Relaxed structures: P6422 TaSi2(0001) on I41/amd Sn(110)

6 cells of TaSi2(0001) on 9 of Sn(110), with [1-210] along [001]; the film is strained by +3.4% and −3.1% in the plane and +0.1% along its normal. The learned potential PET-MAD placed the film on the substrate, for up to three pairs of terminations. DFT then relaxed up to 6 Å on each side of the interface, with the rest of the substrate held and the rest of the film rigid, and the same atoms of each slab alone.

The interface (72 Si, 54 Sn and 36 Ta atoms), relaxed in r2SCAN+rVV10:
162
Lattice="-9.5558 0 0 1.5926 -12.381 0 0 0 38.4" pbc="T T F"
Sn -6.366 -12.376 7.402
Sn -3.18 -12.376 7.402
Sn 0.005 -12.376 7.402
Sn -7.958 -8.249 7.402
Sn -4.773 -8.249 7.402
Sn -1.588 -8.249 7.402
Sn -6.366 -4.122 7.402
Sn -3.18 -4.122 7.402
Sn 0.005 -4.122 7.402
Sn -7.156 -10.313 9.389
Sn -3.97 -10.313 9.389
Sn -0.785 -10.313 9.389
Sn -8.748 -6.186 9.389
Sn -5.563 -6.186 9.389
Sn -2.378 -6.186 9.389
Sn -7.156 -2.059 9.389
Sn -3.97 -2.059 9.389
Sn -0.785 -2.059 9.389
Sn -7.953 -12.376 11.522
Sn -4.768 -12.376 11.522
Sn -1.582 -12.376 11.522
Sn -6.36 -8.249 11.522
Sn -3.175 -8.249 11.522
Sn 0.01 -8.249 11.522
Sn -7.953 -4.122 11.522
Sn -4.768 -4.122 11.522
Sn -1.582 -4.122 11.522
Sn -5.562 -10.326 13.574
Sn -2.249 -10.266 13.553
Sn 0.875 -10.299 13.592
Sn -7.156 -6.193 13.612
Sn -3.924 -6.169 13.561
Sn -0.72 -6.158 13.608
Sn -8.747 -2.052 13.594
Sn -5.618 -2.08 13.553
Sn -2.32 -2.027 13.579
Sn -3.195 -12.339 15.438
Sn -4.755 -8.243 15.531
Sn -3.223 -4.067 15.557
Sn -6.399 -12.314 15.695
Sn -1.615 -8.227 15.677
Sn -6.343 -4.103 15.665
Sn -1.549 -0.01 15.691
Sn -7.984 -8.232 15.751
Sn 0.015 -4.092 15.75
Sn -3.74 -10.303 17.419
Sn -4.141 -1.951 17.434
Sn -5.412 -6.233 17.55
Sn -2.44 -6.067 17.555
Sn -0.706 -10.304 17.666
Sn -7.161 -2.011 17.656
Sn -6.968 -10.247 17.854
Sn -8.704 -6.145 17.881
Sn -0.901 -2.045 17.862
Si -1.857 -11.693 20.006
Si -3.97 -7.565 20.013
Si -3.864 -4.719 20.021
Si -5.984 -0.589 20.003
Si -6.642 -11.722 20.111
Ta -4.238 -10.267 20.145
Si -1.754 -8.853 20.069
Si -6.529 -8.803 20.087
Si 0.795 -7.6 20.124
Si -8.639 -4.684 20.121
Si -1.314 -3.483 20.092
Si -6.078 -3.429 20.065
Ta -3.597 -2.016 20.148
Si -1.196 -0.561 20.111
Ta 0.591 -10.27 20.18
Ta -1.504 -6.159 20.169
Ta -6.337 -6.123 20.165
Ta -8.43 -2.012 20.178
Si -4.211 -11.668 22.274
Si 0.566 -11.662 22.31
Ta -6.58 -10.264 22.31
Ta -1.795 -10.278 22.295
Si -4.149 -8.864 22.274
Si 0.613 -8.883 22.316
Si -1.569 -7.553 22.291
Si -6.328 -7.523 22.3
Ta -8.696 -6.141 22.321
Ta -3.918 -6.142 22.282
Si -1.508 -4.761 22.303
Si -6.267 -4.73 22.289
Si -8.449 -3.401 22.314
Si -3.688 -3.42 22.276
Ta -6.04 -2.005 22.292
Ta -1.256 -2.019 22.311
Si -8.402 -0.621 22.309
Si -3.626 -0.614 22.275
Ta -5.507 -12.33 24.462
Ta -0.738 -12.334 24.461
Si -7.837 -11.021 24.468
Si -3.063 -11.021 24.457
Si -5.303 -9.514 24.457
Si -0.537 -9.521 24.464
Ta -7.632 -8.201 24.463
Ta -2.861 -8.208 24.463
Si -5.176 -6.887 24.459
Si -0.413 -6.899 24.464
Si -7.423 -5.383 24.463
Si -2.66 -5.395 24.458
Ta -4.977 -4.075 24.463
Ta -0.204 -4.08 24.463
Si -7.298 -2.76 24.463
Si -2.533 -2.769 24.458
Si -4.773 -1.262 24.456
Si 0.001 -1.261 24.468
Si -6.713 -11.685 26.674
Si -1.935 -11.685 26.674
Ta -4.183 -10.268 26.688
Ta 0.594 -10.268 26.688
Si -6.431 -8.851 26.671
Si -1.653 -8.851 26.671
Si -4.058 -7.558 26.674
Si 0.72 -7.558 26.674
Ta -6.307 -6.141 26.688
Ta -1.529 -6.141 26.688
Si -8.555 -4.724 26.671
Si -3.777 -4.724 26.671
Si -6.182 -3.431 26.674
Si -1.404 -3.431 26.674
Ta -8.43 -2.014 26.688
Ta -3.652 -2.014 26.688
Si -5.9 -0.597 26.671
Si -1.122 -0.597 26.671
Si -4.223 -11.668 28.836
Si 0.555 -11.668 28.836
Si -4.151 -8.869 28.84
Si 0.627 -8.869 28.84
Si -6.347 -7.541 28.836
Si -1.569 -7.541 28.836
Si -6.275 -4.742 28.84
Si -1.497 -4.742 28.84
Si -8.47 -3.414 28.836
Si -3.692 -3.414 28.836
Si -8.398 -0.615 28.84
Si -3.62 -0.615 28.84
Ta -6.576 -10.269 28.862
Ta -1.798 -10.269 28.862
Ta -8.699 -6.142 28.862
Ta -3.921 -6.142 28.862
Ta -6.045 -2.015 28.862
Ta -1.267 -2.015 28.862
Ta -5.51 -12.33 30.91
Ta -0.732 -12.33 30.91
Ta -7.634 -8.203 30.91
Ta -2.856 -8.203 30.91
Ta -4.979 -4.076 30.91
Ta -0.202 -4.076 30.91
Si -7.902 -10.994 31.044
Si -3.124 -10.994 31.044
Si -5.252 -9.54 31.045
Si -0.474 -9.54 31.045
Si -5.248 -6.867 31.044
Si -0.47 -6.867 31.044
Si -7.375 -5.413 31.045
Si -2.598 -5.413 31.045
Si -7.371 -2.74 31.044
Si -2.593 -2.74 31.044
Si -4.721 -1.286 31.045
Si 0.057 -1.286 31.045

The strained slab of P6422 TaSi2(0001) alone (72 Si and 36 Ta atoms), relaxed in r2SCAN+rVV10:
108
Lattice="-9.5558 0 0 1.5926 -12.381 0 0 0 24" pbc="T T F"
Si -6.557 -11.55 6.4
Si -1.779 -11.55 6.4
Si -6.593 -8.977 6.4
Si -1.815 -8.977 6.4
Si -3.902 -7.423 6.4
Si 0.875 -7.423 6.4
Si -8.716 -4.85 6.4
Si -3.938 -4.85 6.4
Si -6.026 -3.296 6.4
Si -1.248 -3.296 6.4
Si -6.062 -0.723 6.4
Si -1.284 -0.723 6.4
Ta -4.186 -10.263 6.609
Ta 0.592 -10.263 6.609
Ta -6.309 -6.136 6.609
Ta -1.532 -6.136 6.609
Ta -8.433 -2.009 6.609
Ta -3.655 -2.009 6.609
Si -4.205 -11.666 8.691
Si 0.573 -11.666 8.691
Ta -6.574 -10.263 8.741
Ta -1.796 -10.263 8.741
Si -4.165 -8.86 8.691
Si 0.613 -8.86 8.691
Si -6.329 -7.539 8.691
Si -1.551 -7.539 8.691
Ta -8.698 -6.136 8.741
Ta -3.92 -6.136 8.741
Si -6.289 -4.733 8.691
Si -1.511 -4.733 8.691
Si -8.452 -3.412 8.691
Si -3.674 -3.412 8.691
Ta -6.043 -2.009 8.741
Ta -1.265 -2.009 8.741
Si -8.412 -0.606 8.691
Si -3.634 -0.606 8.691
Ta -5.513 -12.326 10.867
Ta -0.735 -12.326 10.867
Si -7.851 -11.02 10.872
Si -3.073 -11.02 10.872
Si -5.297 -9.506 10.872
Si -0.519 -9.506 10.872
Ta -7.636 -8.199 10.867
Ta -2.858 -8.199 10.867
Si -5.197 -6.893 10.872
Si -0.419 -6.893 10.872
Si -7.421 -5.379 10.872
Si -2.643 -5.379 10.872
Ta -4.982 -4.072 10.867
Ta -0.204 -4.072 10.867
Si -7.32 -2.766 10.872
Si -2.542 -2.766 10.872
Si -4.766 -1.252 10.872
Si 0.012 -1.252 10.872
Si -6.714 -11.68 13.088
Si -1.936 -11.68 13.088
Ta -4.185 -10.263 13.102
Ta 0.593 -10.263 13.102
Si -6.433 -8.846 13.085
Si -1.655 -8.846 13.085
Si -4.06 -7.552 13.088
Si 0.718 -7.552 13.088
Ta -6.308 -6.136 13.102
Ta -1.531 -6.136 13.102
Si -8.556 -4.719 13.085
Si -3.778 -4.719 13.085
Si -6.183 -3.425 13.088
Si -1.405 -3.425 13.088
Ta -8.432 -2.009 13.102
Ta -3.654 -2.009 13.102
Si -5.902 -0.592 13.085
Si -1.124 -0.592 13.085
Si -4.225 -11.663 15.25
Si 0.553 -11.663 15.25
Si -6.348 -7.536 15.25
Si -1.57 -7.536 15.25
Si -8.472 -3.409 15.25
Si -3.694 -3.409 15.25
Ta -6.577 -10.264 15.276
Ta -1.8 -10.264 15.276
Si -4.153 -8.864 15.254
Si 0.625 -8.864 15.254
Ta -8.701 -6.137 15.276
Ta -3.923 -6.137 15.276
Si -6.276 -4.736 15.254
Si -1.498 -4.736 15.254
Ta -6.047 -2.01 15.276
Ta -1.269 -2.01 15.276
Si -8.4 -0.61 15.254
Si -3.622 -0.61 15.254
Ta -5.512 -12.325 17.324
Ta -0.734 -12.325 17.324
Ta -7.636 -8.198 17.324
Ta -2.857 -8.198 17.324
Ta -4.981 -4.071 17.324
Ta -0.203 -4.071 17.324
Si -7.904 -10.989 17.458
Si -3.126 -10.989 17.458
Si -5.254 -9.535 17.459
Si -0.476 -9.535 17.459
Si -5.249 -6.862 17.458
Si -0.471 -6.862 17.458
Si -7.377 -5.408 17.459
Si -2.599 -5.408 17.459
Si -7.373 -2.734 17.458
Si -2.595 -2.734 17.458
Si -4.723 -1.281 17.459
Si 0.055 -1.281 17.459
